Relaxed surfaces of InFeO3 (R3c)

Miller indices refer to the conventional cell with roughly a = 5.3 Å, c = 14.2 Å. A slab's termination, or an adsorbate's site, needn't be the most stable one. Unless it was free, the lattice is the bulk crystal's, which may come from another functional.

A (0001) slab (6 Fe, 6 In and 18 O atoms), relaxed in r2SCAN+U with the first 10 atoms held:
30
Lattice="5.2922 0 0 -2.6461 4.5832 0 0 0 27.6878" pbc="T T F"
Fe 0 3.055 11.846
O -0.662 1.442 12.76
O 1.729 3.289 12.76
O -1.067 4.436 12.76
In 2.646 1.528 13.503
Fe 0 0 14.185
O 3.564 0.234 15.098
O 1.067 1.38 15.098
O 3.308 2.969 15.098
In 0 3.055 15.841
Fe 0 0 7.703
O 1.766 0.175 8.036
O 4.257 1.442 8.036
O 1.914 2.966 8.036
In 0 3.055 8.898
Fe 2.646 1.528 9.338
O 0.935 1.73 10.379
O -1.615 2.909 10.379
O 0.68 4.528 10.379
In 0 0 11.202
Fe 2.646 1.528 16.521
O -0.929 1.727 17.439
O 1.615 2.915 17.439
O -0.686 4.525 17.439
In 0 0 18.384
Fe 0 3.055 18.844
O 0.66 1.519 19.776
O -1.661 3.253 19.776
O 1.001 4.395 19.776
In 2.646 1.528 19.871

A (11-20) slab (8 Fe, 8 In and 24 O atoms), relaxed in r2SCAN+U:
40
Lattice="5.5861 0 0 0.5723 7.6736 0 0 0 24.4114" pbc="T T F"
O 0.571 2.014 7.447
O 4.778 5.565 7.436
O 2.408 7.292 7.581
In 0.294 3.914 8.217
In 5.95 7.398 8.164
Fe 2.197 1.488 8.268
Fe 3.051 5.63 8.289
O 2.558 3.596 8.605
O 3.932 0.882 9.125
O 1.099 5.714 9.298
O 1.255 1.024 9.917
O 3.805 5.79 10.058
O 5.217 3.465 10.192
In 3.09 3.813 10.736
In 2.831 0 10.893
Fe 5.345 1.66 10.916
Fe 5.688 5.44 10.955
O 5.522 7.348 11.538
O 3.436 1.965 11.739
O 1.631 4.747 11.951
O 4.424 4.746 12.46
O 0.642 1.965 12.674
O 2.729 7.348 12.874
In 0.038 0.002 13.517
Fe 2.552 1.66 13.495
Fe 2.895 5.44 13.455
In 0.298 3.814 13.674
O 2.423 3.464 14.22
O 1.012 5.791 14.353
O 4.046 1.022 14.496
O 3.892 5.712 15.113
O 1.138 0.881 15.288
O 5.352 3.596 15.806
Fe 4.99 1.487 16.144
Fe 5.844 5.628 16.122
In 3.088 3.912 16.193
In 3.157 7.396 16.246
O 5.2 7.29 16.831
O 3.366 2.015 16.966
O 1.985 5.563 16.975

A (01-12) slab (6 Fe, 6 In and 18 O atoms), relaxed in r2SCAN+U with the first 10 atoms held:
30
Lattice="5.2922 0 0 0 5.5861 0 0 0 24.304" pbc="T T F"
O 0.662 2.432 11.007
O 1.984 5.225 11.007
In 0 0.308 11.341
In 2.646 3.101 11.341
O 3.713 1.562 12.337
O 4.226 4.355 12.337
Fe 2.646 0.042 12.993
Fe 0 2.836 12.993
O 0.918 0.935 13.297
O 1.729 3.728 13.297
O 4.635 2.07 7.184
O 3.304 4.863 7.185
In 5.176 0.072 7.564
In 2.764 2.865 7.564
O 1.593 1.292 8.393
O 1.053 4.085 8.393
Fe 0.013 2.556 9.137
Fe 2.633 5.349 9.138
O 4.353 0.665 9.493
O 3.586 3.458 9.494
O 4.605 2.76 14.795
O 3.332 5.554 14.795
In 0.062 0.575 15.236
In 2.584 3.369 15.236
O 1.566 1.816 16.243
O 1.079 4.609 16.243
Fe 2.823 0.308 16.707
Fe 5.114 3.101 16.707
O 4.315 1.377 17.059
O 3.622 4.17 17.059

A (10-14) slab (16 Fe, 16 In and 48 O atoms), relaxed in r2SCAN+U with the first 32 atoms held:
80
Lattice="7.695 0 0 0 10.5845 0 0 0 25.4813" pbc="T T F"
In 0.223 2.646 11.133
In 4.071 2.646 11.133
In 0.223 7.938 11.133
In 4.071 7.938 11.133
Fe 1.851 0 11.52
Fe 5.698 0 11.52
Fe 1.851 5.292 11.52
Fe 5.698 5.292 11.52
O 7.535 0.662 11.775
O 3.688 4.63 11.775
O 7.535 5.954 11.775
O 3.688 9.922 11.775
O 4.95 1.58 12.741
O 1.102 3.713 12.741
O 4.95 6.872 12.741
O 1.102 9.005 12.741
O 2.013 0.918 13.438
O 5.86 4.375 13.438
O 2.013 6.21 13.438
O 5.86 9.667 13.438
In 0.016 0 13.918
In 3.863 0 13.918
In 0.016 5.292 13.918
In 3.863 5.292 13.918
Fe 1.643 2.646 14.305
Fe 5.49 2.646 14.305
Fe 1.643 7.938 14.305
Fe 5.49 7.938 14.305
O 7.327 1.984 14.56
O 3.48 3.308 14.56
O 7.327 7.276 14.56
O 3.48 8.6 14.56
O 5.397 6.829 7.268
O 1.549 9.045 7.269
O 2.533 1.029 7.912
O 6.381 4.262 7.912
O 2.28 6.023 7.902
O 6.127 9.852 7.901
In 4.313 5.4 8.222
In 0.465 10.475 8.222
In 0.332 5.384 8.392
In 4.179 10.491 8.393
Fe 2.025 7.884 8.576
Fe 5.873 7.991 8.575
O 0.086 1.925 8.857
Fe 2.122 2.55 8.889
Fe 5.969 2.741 8.889
O 3.934 3.366 8.856
O 0.019 7.327 9.023
O 3.867 8.547 9.023
O 5.125 1.131 9.908
O 1.278 4.16 9.908
O 5.134 6.302 10.017
O 1.286 9.574 10.017
O 2.233 1.751 10.691
O 6.08 3.541 10.691
O 2.206 7 10.722
O 6.053 8.876 10.723
O 4.8 1.042 15.48
O 0.952 4.25 15.48
O 4.68 6.472 15.543
O 0.832 9.406 15.543
O 1.896 1.733 16.205
O 5.743 3.558 16.205
O 1.741 6.984 16.567
O 5.588 8.893 16.569
In 7.43 7.812 16.675
In 3.582 8.065 16.675
In 3.725 2.63 16.812
In 7.573 2.663 16.812
Fe 1.44 0.041 16.941
Fe 5.288 5.252 16.94
Fe 5.478 0.217 17.137
Fe 1.631 5.076 17.137
O 7.36 0.598 17.377
O 3.513 4.695 17.376
O 6.704 6.171 17.609
O 2.853 9.704 17.611
O 4.699 1.467 18.169
O 0.853 3.825 18.169
